Relaxed structures from a DFT study of these cases:
- tetrakis(dimethylamido)hafnium adsorbed on a full inhibitor layer of pyridine (bound by pyridine → C5H4N* + H*; 3.8 per nm²) on bare C54-TiSi2(001)
- the reaction Hf(NMe2)4 → C8H23HfN4* + H* (by C-H scission; Hf(NMe2)4 = tetrakis(dimethylamido)hafnium) at a full inhibitor layer of pyridine (bound by pyridine → C5H4N* + H*; 3.8 per nm²) on bare C54-TiSi2(001)
- the reaction Hf(NMe2)4 → Hf(NMe2)3* + NMe2* (Hf(NMe2)4 = tetrakis(dimethylamido)hafnium) at a full inhibitor layer of pyridine (bound by pyridine → C5H4N* + H*; 3.8 per nm²) on bare C54-TiSi2(001)
- the reaction [C5H4N]* + Hf(NMe2)4 → NMe2* + [C5H4N]Hf(NMe2)3* (Hf(NMe2)4 = tetrakis(dimethylamido)hafnium) at a full inhibitor layer of pyridine (bound by pyridine → C5H4N* + H*; 3.8 per nm²) on bare C54-TiSi2(001)
- tetrakis(dimethylamido)hafnium adsorbed on a full inhibitor layer of pyridine (bound by pyridine → C5H4N* + H*; 3.8 per nm²), less one molecule per cell, on bare C54-TiSi2(001)
- the reaction Hf(NMe2)4 → C8H23HfN4* + H* (by C-H scission; Hf(NMe2)4 = tetrakis(dimethylamido)hafnium) at a full inhibitor layer of pyridine (bound by pyridine → C5H4N* + H*; 3.8 per nm²), less one molecule per cell, on bare C54-TiSi2(001)
- the reaction Hf(NMe2)4 → Hf(NMe2)3* + NMe2* (Hf(NMe2)4 = tetrakis(dimethylamido)hafnium) at a full inhibitor layer of pyridine (bound by pyridine → C5H4N* + H*; 3.8 per nm²), less one molecule per cell, on bare C54-TiSi2(001)

They can include metastable forms and reference structures, such as a clean host or a free molecule. Learned potentials proposed many of the starting structures, and made any amorphous part.

A slab (C38H54HfN10Si64Ti32), relaxed in r2SCAN+rVV10 with the first 48 atoms held:
199
Lattice="12.5473 0 0 -1.763 12.492 0 0 0 30" pbc="T T F"
Si 4.962 0.254 6
Ti 2.242 0.781 6
Si 12.07 1.307 6
Si 9.447 1.816 6
Ti 6.727 2.342 6
Si 4.008 2.869 6
Si 1.384 3.377 6
Ti 11.212 3.904 6
Si 8.493 4.43 6
Si 5.869 4.939 6
Ti 3.15 5.465 6
Si 0.43 5.992 6
Si 10.354 6.5 6
Ti 7.634 7.027 6
Si 4.915 7.553 6
Si 2.292 8.062 6
Ti -0.428 8.588 6
Si 9.4 9.115 6
Si 6.776 9.623 6
Ti 4.057 10.15 6
Si 1.338 10.676 6
Si -1.286 11.184 6
Ti 8.542 11.711 6
Si 5.822 12.238 6
Ti 0 0 8.127
Si 9.828 0.527 8.127
Si 7.204 1.035 8.127
Ti 4.485 1.562 8.127
Si 1.765 2.088 8.127
Si 11.689 2.596 8.127
Ti 8.97 3.123 8.127
Si 6.25 3.65 8.127
Si 3.627 4.158 8.127
Ti 0.907 4.684 8.127
Si 10.735 5.211 8.127
Si 8.112 5.719 8.127
Ti 5.392 6.246 8.127
Si 2.673 6.773 8.127
Si 0.049 7.281 8.127
Ti 9.877 7.808 8.127
Si 7.158 8.334 8.127
Si 4.534 8.842 8.127
Ti 1.815 9.369 8.127
Si -0.905 9.896 8.127
Si 9.019 10.404 8.127
Ti 6.299 10.931 8.127
Si 3.58 11.457 8.127
Si 0.956 11.965 8.127
Si 3.557 0.512 10.235
Si 5.398 2.562 10.242
Si 4.494 5.217 10.229
Si 1.819 5.736 10.232
Ti -0.858 6.183 10.242
Si 9.112 6.665 10.176
Si 6.16 7.377 10.238
Si 0.855 8.341 10.225
Si 0.924 1.022 10.251
Si 8.051 2.066 10.264
Ti 2.683 3.139 10.307
Si -0.019 3.635 10.284
Si 9.894 4.107 10.268
Si 10.769 8.818 10.346
Ti 8.121 9.318 10.273
Si 5.386 9.908 10.312
Si 2.738 10.436 10.288
Ti 0.022 10.926 10.3
Si 9.89 11.429 10.257
Si 7.197 11.926 10.299
Ti 6.269 0.025 10.35
Ti 10.765 1.545 10.372
Ti 7.174 4.698 10.374
Ti 3.547 7.859 10.367
Si 7.803 7.281 11.938
Si 3.315 1.739 12.229
Si 11.438 0.134 12.333
Ti 4.966 3.883 12.305
Si 4.043 6.318 12.316
Si 11.423 7.493 12.298
Si 7.851 10.698 12.339
Ti 8.611 0.728 12.45
Ti 0.592 2.309 12.432
Si 7.801 3.22 12.373
Si -0.289 4.855 12.382
Ti 9.414 5.397 12.382
Ti 1.386 7.024 12.36
Si 0.521 9.559 12.37
Si 4.865 11.089 12.413
Si -0.29 12.337 12.405
Si 2.304 4.592 12.5
Ti 10.466 10.178 12.473
Ti 2.235 11.744 12.502
Si 5.946 1.507 12.585
Si 10.492 3.041 12.555
Ti 5.809 8.597 12.602
Si 3.043 9.234 12.611
Si 6.84 5.397 13.166
H 4.67 7.242 13.409
H 6.893 9.961 13.401
H 5.763 11.917 13.477
H -0.531 9.973 13.564
H 0.661 11.793 13.617
C 10.343 7.529 13.839
H 6.018 4.128 13.854
N 9.921 8.816 14.107
C 2.385 3.835 14.231
C 10.326 2.352 14.309
N 1.523 2.764 14.333
C 5.651 0.944 14.382
N 9.493 1.255 14.376
N 1.93 7.491 14.39
C 2.802 8.55 14.396
N 2.94 12.454 14.473
H 10.538 5.513 14.588
N 6.381 7.789 14.617
C 6.539 6.437 14.736
C 10.163 6.517 14.795
H 3.811 5.083 15.226
C 3.149 4.229 15.328
C 9.419 9.089 15.319
H 6.969 2.257 15.435
H 11.559 3.731 15.383
H 0.759 1.26 15.513
C 6.208 1.49 15.539
C 1.443 2.098 15.5
C 10.901 2.872 15.47
H 0.846 6.103 15.461
C 1.531 6.94 15.547
H 9.131 10.123 15.495
C 9.323 0.646 15.569
C 3.257 9.051 15.611
H 6.168 9.598 15.583
H 3.923 9.904 15.605
H 6.924 12.258 15.563
C 6.23 8.524 15.732
H 1.736 11.308 15.694
C 2.515 12.062 15.688
H -1.541 11.539 15.892
C 6.443 5.832 15.992
C 9.623 6.812 16.037
H 6.546 4.753 16.055
C 9.283 8.133 16.312
H -0.554 9.316 16.287
C 3.048 3.546 16.533
C 2.177 2.457 16.614
C 9.895 1.111 16.736
C 10.684 2.266 16.696
C 5.791 1.058 16.788
H 9.488 6.034 16.779
C 1.966 7.401 16.775
C 2.839 8.486 16.808
C 4.796 0.08 16.863
C -1.296 11.754 16.946
C 6.113 7.971 16.993
H -0.27 12.155 16.95
C 6.203 6.588 17.127
H 12.338 0.049 17.291
H 8.907 8.416 17.284
H 3.639 3.849 17.389
C -0.436 9.573 17.351
H 2.072 1.886 17.528
H 0.599 9.927 17.479
H 11.142 2.655 17.599
H 9.757 0.568 17.661
H 6.22 1.483 17.689
H 1.614 6.926 17.682
H 5.939 8.612 17.846
H 3.185 8.887 17.755
N -1.389 10.577 17.777
H 2.652 12.217 17.814
H -0.549 8.648 17.922
H 6.102 6.116 18.098
H 7.624 10.091 18.068
H 6.681 11.576 18.171
C 7.236 10.838 18.772
H 8.819 6.825 19.344
H 6.497 10.335 19.419
Hf 10.117 10.458 19.513
N 8.313 11.434 19.533
H 0.282 12.092 19.544
H 7.849 8.252 19.736
H 9.151 0.828 19.803
H 11.292 6.908 19.773
C 8.725 7.673 20.041
N 9.913 8.495 20.048
C 9.61 0.013 20.385
C 11.079 7.741 20.462
H -0.581 8.382 20.49
C 0.05 12.069 20.611
N -1.199 11.379 20.835
H 10.441 0.438 20.953
H 1.775 0.616 20.974
H 8.512 7.251 21.035
H 0.887 11.577 21.131
H 7.087 12.157 21.101
H 10.952 7.311 21.467
C -1.543 11.302 22.24
H 10.064 10.755 22.38
H -1.676 12.3 22.685
H -0.771 10.781 22.825

A slab (C38H54HfN10Si64Ti32), relaxed in r2SCAN+rVV10 with the first 48 atoms held:
199
Lattice="12.5473 0 0 -1.763 12.492 0 0 0 30" pbc="T T F"
Si 4.962 0.254 6
Ti 2.242 0.781 6
Si 12.07 1.307 6
Si 9.447 1.816 6
Ti 6.727 2.342 6
Si 4.008 2.869 6
Si 1.384 3.377 6
Ti 11.212 3.904 6
Si 8.493 4.43 6
Si 5.869 4.939 6
Ti 3.15 5.465 6
Si 0.43 5.992 6
Si 10.354 6.5 6
Ti 7.634 7.027 6
Si 4.915 7.553 6
Si 2.292 8.062 6
Ti -0.428 8.588 6
Si 9.4 9.115 6
Si 6.776 9.623 6
Ti 4.057 10.15 6
Si 1.338 10.676 6
Si -1.286 11.184 6
Ti 8.542 11.711 6
Si 5.822 12.238 6
Ti 0 0 8.127
Si 9.828 0.527 8.127
Si 7.204 1.035 8.127
Ti 4.485 1.562 8.127
Si 1.765 2.088 8.127
Si 11.689 2.596 8.127
Ti 8.97 3.123 8.127
Si 6.25 3.65 8.127
Si 3.627 4.158 8.127
Ti 0.907 4.684 8.127
Si 10.735 5.211 8.127
Si 8.112 5.719 8.127
Ti 5.392 6.246 8.127
Si 2.673 6.773 8.127
Si 0.049 7.281 8.127
Ti 9.877 7.808 8.127
Si 7.158 8.334 8.127
Si 4.534 8.842 8.127
Ti 1.815 9.369 8.127
Si -0.905 9.896 8.127
Si 9.019 10.404 8.127
Ti 6.299 10.931 8.127
Si 3.58 11.457 8.127
Si 0.956 11.965 8.127
Si 3.558 0.512 10.235
Si 0.923 1.023 10.247
Si 5.398 2.561 10.241
Si 4.494 5.217 10.23
Si 1.819 5.735 10.234
Ti -0.858 6.183 10.242
Si 9.111 6.665 10.176
Si 6.159 7.38 10.24
Si 0.856 8.341 10.224
Ti 6.269 0.024 10.348
Si 8.047 2.067 10.263
Ti 2.682 3.14 10.309
Si -0.02 3.635 10.281
Si 9.894 4.108 10.266
Si 10.769 8.819 10.342
Ti 8.119 9.319 10.272
Si 5.385 9.907 10.314
Si 2.738 10.438 10.289
Ti 0.022 10.926 10.298
Si 9.889 11.429 10.253
Si 7.197 11.926 10.299
Ti 10.764 1.545 10.369
Ti 7.175 4.696 10.373
Ti 3.546 7.858 10.368
Si 7.803 7.289 11.943
Si 3.316 1.74 12.229
Si 11.432 0.13 12.329
Ti 4.966 3.882 12.305
Si 4.035 6.314 12.321
Si 11.425 7.498 12.294
Si 7.846 10.695 12.34
Ti 8.615 0.73 12.45
Ti 0.587 2.304 12.427
Si 7.804 3.222 12.373
Si -0.29 4.851 12.38
Ti 9.413 5.4 12.38
Ti 1.388 7.027 12.362
Si 0.523 9.563 12.369
Si 4.867 11.095 12.414
Si -0.292 12.338 12.398
Si 10.488 3.045 12.549
Si 2.294 4.586 12.515
Ti 10.468 10.181 12.466
Ti 2.232 11.745 12.506
Si 5.95 1.506 12.582
Ti 5.802 8.595 12.615
Si 3.048 9.236 12.609
Si 6.834 5.403 13.16
H 4.656 7.24 13.416
H 6.908 9.952 13.414
H 5.768 11.919 13.478
H -0.533 9.97 13.561
H 0.655 11.796 13.615
H 6.014 4.131 13.85
C 10.349 7.542 13.836
N 9.921 8.827 14.093
C 2.36 3.817 14.246
C 10.335 2.357 14.304
N 1.517 2.73 14.332
C 5.649 0.95 14.381
N 9.502 1.261 14.376
N 1.914 7.51 14.394
C 2.789 8.567 14.398
N 2.93 12.469 14.479
H 10.55 5.533 14.601
N 6.36 7.779 14.635
C 6.53 6.428 14.738
C 10.17 6.537 14.799
H 3.757 5.081 15.263
C 9.402 9.106 15.296
H 6.977 2.261 15.421
H 11.588 3.727 15.364
C 3.108 4.216 15.352
H 0.798 1.177 15.488
C 6.212 1.501 15.533
C 1.453 2.04 15.488
C 10.93 2.868 15.457
H 0.796 6.154 15.472
H 9.096 10.137 15.455
C 9.343 0.651 15.57
C 1.479 6.994 15.555
C 3.217 9.096 15.611
H 6.126 9.574 15.622
H 3.892 9.941 15.599
H 6.94 12.265 15.569
H 1.71 11.35 15.713
C 2.5 12.092 15.698
C 6.198 8.499 15.759
H 6.545 4.727 16.035
C 6.436 5.806 15.986
C 9.614 6.838 16.031
H -1.209 10.869 16.11
C 9.259 8.159 16.296
C 3.013 3.517 16.548
C 2.173 2.403 16.609
C 9.936 1.106 16.731
C 10.733 2.255 16.682
C 5.793 1.081 16.786
H 9.473 6.062 16.774
C 1.871 7.496 16.782
C 2.753 8.575 16.811
H 10.385 12.172 16.849
C 4.788 0.114 16.868
C 6.089 7.93 17.014
C -1.354 11.461 17.027
C 6.19 6.547 17.13
H -0.422 12.027 17.183
H 8.849 8.448 17.254
H 3.592 3.822 17.413
H 2.082 1.814 17.513
H 11.21 2.634 17.579
H -0.549 8.912 17.561
H 9.809 0.561 17.657
H 6.227 1.508 17.684
H 1.487 7.05 17.691
H 3.074 9.001 17.756
H 2.641 12.264 17.822
H 5.919 8.557 17.878
H 7.165 10.328 17.968
H 6.348 11.893 18.034
H 6.093 6.062 18.095
N 10.899 10.629 18.168
C -0.605 9.64 18.382
H 0.386 10.112 18.478
C 6.791 11.097 18.652
H 8.697 6.622 19.02
H 10.309 7.345 18.962
H 5.969 10.655 19.239
H -0.775 9.076 19.314
N 7.861 11.593 19.498
C 9.42 7.232 19.585
H 8.847 1.056 19.719
Hf 9.542 10.436 19.655
N 8.858 8.517 19.937
H 6.891 7.766 20.17
C 9.18 0.2 20.327
H -0.441 12.043 20.432
H 9.701 6.652 20.477
C 7.65 8.343 20.722
H 9.989 0.539 20.975
H 7.204 9.309 20.979
H 6.565 12.404 20.964
N 10.468 11.099 21.337
C -0.831 11.825 21.429
H 7.844 7.803 21.662
H 0.803 0.289 21.958
H -0.066 11.255 21.978
H 9 10.223 22.563
C 9.937 10.781 22.646
H 10.635 10.167 23.235
H 9.729 11.691 23.229

A slab (C38H54HfN10Si64Ti32), relaxed in r2SCAN+rVV10 with the first 48 atoms held:
199
Lattice="12.5473 0 0 -1.763 12.492 0 0 0 30" pbc="T T F"
Si 4.962 0.254 6
Ti 2.242 0.781 6
Si 12.07 1.307 6
Si 9.447 1.816 6
Ti 6.727 2.342 6
Si 4.008 2.869 6
Si 1.384 3.377 6
Ti 11.212 3.904 6
Si 8.493 4.43 6
Si 5.869 4.939 6
Ti 3.15 5.465 6
Si 0.43 5.992 6
Si 10.354 6.5 6
Ti 7.634 7.027 6
Si 4.915 7.553 6
Si 2.292 8.062 6
Ti -0.428 8.588 6
Si 9.4 9.115 6
Si 6.776 9.623 6
Ti 4.057 10.15 6
Si 1.338 10.676 6
Si -1.286 11.184 6
Ti 8.542 11.711 6
Si 5.822 12.238 6
Ti 0 0 8.127
Si 9.828 0.527 8.127
Si 7.204 1.035 8.127
Ti 4.485 1.562 8.127
Si 1.765 2.088 8.127
Si 11.689 2.596 8.127
Ti 8.97 3.123 8.127
Si 6.25 3.65 8.127
Si 3.627 4.158 8.127
Ti 0.907 4.684 8.127
Si 10.735 5.211 8.127
Si 8.112 5.719 8.127
Ti 5.392 6.246 8.127
Si 2.673 6.773 8.127
Si 0.049 7.281 8.127
Ti 9.877 7.808 8.127
Si 7.158 8.334 8.127
Si 4.534 8.842 8.127
Ti 1.815 9.369 8.127
Si -0.905 9.896 8.127
Si 9.019 10.404 8.127
Ti 6.299 10.931 8.127
Si 3.58 11.457 8.127
Si 0.956 11.965 8.127
Si 8.022 2.074 10.242
Si 1.846 5.706 10.234
Ti -0.85 6.18 10.245
Si 9.131 6.65 10.169
Si 6.147 7.361 10.23
Si 0.856 8.334 10.223
Si 9.901 11.421 10.237
Ti 6.261 0.023 10.33
Si 3.522 0.557 10.263
Si 0.917 1.05 10.282
Si 5.412 2.61 10.285
Si -0.012 3.617 10.302
Si 9.912 4.103 10.273
Si 4.496 5.191 10.279
Ti 3.548 7.865 10.317
Si 10.781 8.827 10.326
Ti 8.131 9.297 10.26
Si 5.408 9.885 10.277
Si 2.736 10.432 10.268
Ti 0.027 10.938 10.286
Si 7.198 11.903 10.279
Ti 10.746 1.552 10.385
Ti 2.703 3.118 10.361
Ti 7.193 4.706 10.354
Si 7.783 7.233 11.908
Si 11.394 0.091 12.3
Si 7.774 3.221 12.345
Si 3.977 6.408 12.254
Si 11.4 7.515 12.275
Si 0.56 9.582 12.349
Si 7.877 10.668 12.303
Si 4.877 11.038 12.348
Ti 8.596 0.683 12.394
Si -0.358 4.849 12.384
Ti 9.409 5.393 12.384
Ti 1.366 7.029 12.366
Ti 10.504 10.198 12.449
Ti 2.263 11.742 12.449
Si -0.28 12.319 12.393
Si 5.938 1.453 12.503
Si 3.196 1.773 12.489
Ti 4.902 3.873 12.52
Si 2.214 4.542 12.482
Ti 0.45 2.276 12.593
Si 10.287 2.973 12.636
Ti 5.838 8.603 12.567
Si 3.078 9.194 12.582
Si 6.889 5.384 13.236
H 4.791 7.179 13.336
H 6.913 9.968 13.364
H 5.815 11.846 13.38
H -0.495 9.972 13.528
H 0.758 11.695 13.584
C 10.36 7.61 13.842
C 3.152 4.091 14.038
H 6.021 4.195 13.997
N 10.024 8.917 14.117
N 3.375 2.689 14.163
C 5.857 0.783 14.281
N 9.485 0.982 14.361
C 9.965 2.26 14.407
N 1.754 7.608 14.387
C 2.799 8.496 14.36
N 3.199 12.233 14.362
N 0.413 2.136 14.583
H 10.471 5.599 14.599
N 6.475 7.857 14.586
H 0.247 0.051 14.839
C 6.643 6.51 14.762
C 10.174 6.627 14.824
H 0.157 4.195 14.933
H 3.474 5.988 14.941
C 3.494 4.919 15.11
H 7.16 2.101 15.34
C 0.534 0.941 15.399
C 6.492 1.25 15.427
C 3.683 2.207 15.398
C 0.475 3.282 15.442
C 9.677 9.253 15.37
H 7.219 11.747 15.364
C 9.332 0.274 15.493
H 3.705 1.137 15.492
H 0.411 6.514 15.496
H 4.263 9.507 15.523
H 6.39 9.717 15.472
H 9.494 10.311 15.545
C 1.265 7.179 15.56
C 3.426 8.829 15.554
H 2.173 10.925 15.581
C 2.941 11.687 15.565
C 10.046 2.893 15.65
H 10.304 3.942 15.696
C 6.462 8.652 15.671
H 1.565 0.794 15.751
H 1.525 3.489 15.759
C 6.694 5.981 16.054
C 9.752 6.975 16.096
H 6.81 4.907 16.165
H -0.101 1.017 16.294
H -0.136 3.133 16.344
C 3.814 4.439 16.392
C 9.564 8.327 16.388
C 3.931 2.99 16.496
C 6.261 0.647 16.656
C 9.549 0.817 16.744
C 3.584 12.087 16.723
C 9.851 2.176 16.824
H -0.553 5.155 16.815
C 1.819 7.544 16.776
C 2.946 8.361 16.771
H 9.592 6.219 16.853
C 6.5 8.178 16.967
H 4.374 5.088 17.058
C 6.602 6.803 17.166
H 4.372 2.516 17.369
H 9.295 8.655 17.383
H 6.762 1.007 17.548
H 9.422 0.207 17.63
H 1.393 7.164 17.695
H 3.433 8.646 17.698
H 3.344 11.598 17.66
H 3.132 0.685 17.79
H 9.959 2.661 17.788
H 6.465 8.876 17.794
C -0.604 5.384 17.878
H -0.179 12.328 17.873
Hf 2.133 3.711 18.014
H -0.722 6.475 17.969
H 6.636 6.388 18.167
H 11.015 4.935 18.273
C 2.226 0.572 18.382
N 1.545 1.838 18.558
N 0.555 4.907 18.592
H 12.193 0.935 18.773
H 3.436 6.116 18.96
C 0.318 1.625 19.307
H 2.505 0.132 19.354
H -0.215 2.564 19.462
N 3.403 4.09 19.537
H 4.958 5.526 19.643
C 3.863 5.451 19.719
C 0.428 5.299 19.988
H 0.38 6.395 20.096
H 0.524 1.179 20.293
H 3.561 2.192 20.395
H -0.501 4.898 20.425
C 3.934 3.204 20.546
H 5.035 3.175 20.519
H 1.264 4.929 20.582
H 3.575 5.847 20.705
H 3.647 3.527 21.559

A slab (C38H54HfN10Si64Ti32), relaxed in r2SCAN+rVV10 with the first 48 atoms held:
199
Lattice="12.5473 0 0 -1.763 12.492 0 0 0 30" pbc="T T F"
Si 4.962 0.254 6
Ti 2.242 0.781 6
Si 12.07 1.307 6
Si 9.447 1.816 6
Ti 6.727 2.342 6
Si 4.008 2.869 6
Si 1.384 3.377 6
Ti 11.212 3.904 6
Si 8.493 4.43 6
Si 5.869 4.939 6
Ti 3.15 5.465 6
Si 0.43 5.992 6
Si 10.354 6.5 6
Ti 7.634 7.027 6
Si 4.915 7.553 6
Si 2.292 8.062 6
Ti -0.428 8.588 6
Si 9.4 9.115 6
Si 6.776 9.623 6
Ti 4.057 10.15 6
Si 1.338 10.676 6
Si -1.286 11.184 6
Ti 8.542 11.711 6
Si 5.822 12.238 6
Ti 0 0 8.127
Si 9.828 0.527 8.127
Si 7.204 1.035 8.127
Ti 4.485 1.562 8.127
Si 1.765 2.088 8.127
Si 11.689 2.596 8.127
Ti 8.97 3.123 8.127
Si 6.25 3.65 8.127
Si 3.627 4.158 8.127
Ti 0.907 4.684 8.127
Si 10.735 5.211 8.127
Si 8.112 5.719 8.127
Ti 5.392 6.246 8.127
Si 2.673 6.773 8.127
Si 0.049 7.281 8.127
Ti 9.877 7.808 8.127
Si 7.158 8.334 8.127
Si 4.534 8.842 8.127
Ti 1.815 9.369 8.127
Si -0.905 9.896 8.127
Si 9.019 10.404 8.127
Ti 6.299 10.931 8.127
Si 3.58 11.457 8.127
Si 0.956 11.965 8.127
Si 8.022 2.074 10.242
Si 1.847 5.705 10.234
Ti -0.849 6.179 10.245
Si 9.13 6.65 10.17
Si 6.149 7.36 10.23
Si 0.856 8.334 10.222
Si 9.902 11.421 10.238
Ti 6.261 0.023 10.33
Si 3.521 0.558 10.263
Si 0.917 1.049 10.282
Si 5.413 2.61 10.285
Si -0.012 3.617 10.303
Si 9.912 4.103 10.272
Si 4.497 5.19 10.28
Ti 3.548 7.865 10.315
Si 10.782 8.826 10.328
Ti 8.132 9.297 10.26
Si 5.409 9.885 10.276
Si 2.735 10.433 10.267
Ti 0.027 10.937 10.284
Si 7.198 11.903 10.278
Ti 10.746 1.552 10.385
Ti 2.704 3.117 10.362
Ti 7.194 4.705 10.355
Si 7.784 7.234 11.909
Si 11.397 0.093 12.302
Si 7.777 3.219 12.345
Si 3.975 6.41 12.251
Si 11.401 7.513 12.276
Si 0.561 9.584 12.348
Si 7.879 10.669 12.302
Si 4.877 11.038 12.347
Ti 8.597 0.683 12.392
Si -0.359 4.849 12.386
Ti 9.41 5.392 12.383
Ti 1.366 7.028 12.365
Ti 10.504 10.198 12.448
Ti 2.264 11.743 12.447
Si -0.278 12.319 12.391
Si 5.937 1.454 12.504
Si 3.205 1.774 12.491
Ti 4.902 3.874 12.522
Si 2.212 4.542 12.48
Ti 0.456 2.277 12.593
Si 10.292 2.973 12.635
Ti 5.84 8.603 12.565
Si 3.078 9.193 12.58
Si 6.894 5.382 13.239
H 4.795 7.175 13.332
H 6.914 9.969 13.362
H 5.816 11.844 13.377
H -0.495 9.97 13.527
H 0.759 11.694 13.58
C 10.36 7.61 13.843
C 3.155 4.098 14.037
H 6.025 4.194 13.999
N 10.022 8.917 14.114
N 3.389 2.698 14.164
C 5.861 0.781 14.282
N 9.488 0.981 14.357
C 9.973 2.257 14.406
N 1.751 7.61 14.385
C 2.798 8.496 14.358
N 3.198 12.234 14.361
N 0.435 2.136 14.584
H 10.473 5.601 14.605
N 6.476 7.859 14.583
H 0.346 0.045 14.832
C 6.645 6.512 14.762
C 10.175 6.629 14.827
H 0.152 4.191 14.939
H 3.47 6 14.931
C 3.495 4.932 15.104
H 7.169 2.092 15.343
C 0.573 0.945 15.402
C 6.499 1.243 15.429
C 3.705 2.223 15.401
C 0.486 3.282 15.445
C 9.669 9.256 15.364
H 7.219 11.744 15.355
C 9.337 0.268 15.487
H 3.733 1.154 15.5
H 0.403 6.522 15.492
H 4.259 9.509 15.523
H 6.386 9.72 15.465
H 9.479 10.313 15.534
C 1.258 7.185 15.558
C 3.421 8.832 15.553
H 2.164 10.931 15.578
C 2.936 11.689 15.564
C 10.062 2.884 15.651
H 10.324 3.932 15.701
C 6.459 8.656 15.667
H 1.593 0.843 15.797
H 1.534 3.503 15.756
C 6.694 5.987 16.055
C 9.749 6.98 16.097
H 6.811 4.913 16.169
H -0.1 0.992 16.272
H -0.118 3.123 16.35
C 3.822 4.46 16.387
C 9.556 8.332 16.385
C 3.949 3.012 16.496
C 6.264 0.64 16.657
C 9.563 0.805 16.738
C 3.58 12.086 16.723
C 9.87 2.162 16.823
H -0.546 5.151 16.81
C 1.809 7.553 16.774
C 2.937 8.369 16.769
H 9.591 6.225 16.857
H 4.377 5.116 17.05
C 6.495 8.185 16.963
C 6.598 6.81 17.165
H 4.396 2.544 17.369
H 9.283 8.662 17.378
H 6.765 0.997 17.55
H 9.439 0.192 17.622
H 1.38 7.177 17.694
H 3.42 8.656 17.698
H 3.337 11.597 17.659
H 9.985 2.643 17.788
H 6.457 8.885 17.789
H 3.211 0.73 17.866
C -0.602 5.377 17.873
H -0.088 12.348 17.884
Hf 2.15 3.731 18.014
H -0.732 6.466 17.967
H 6.631 6.397 18.167
H 11.02 4.917 18.265
C 2.283 0.602 18.42
N 1.576 1.856 18.567
N 0.561 4.912 18.589
H 12.233 0.923 18.729
H 3.457 6.148 18.936
C 0.33 1.628 19.28
H 2.529 0.167 19.402
H -0.224 2.559 19.411
N 3.413 4.129 19.539
C 3.867 5.494 19.713
H 4.963 5.568 19.664
C 0.427 5.302 19.985
H 0.369 6.397 20.093
H 0.511 1.191 20.274
H 3.559 2.244 20.429
H -0.499 4.893 20.42
H 5.028 3.233 20.567
C 3.927 3.259 20.571
H 1.265 4.94 20.58
H 3.554 5.901 20.687
H 3.621 3.598 21.573
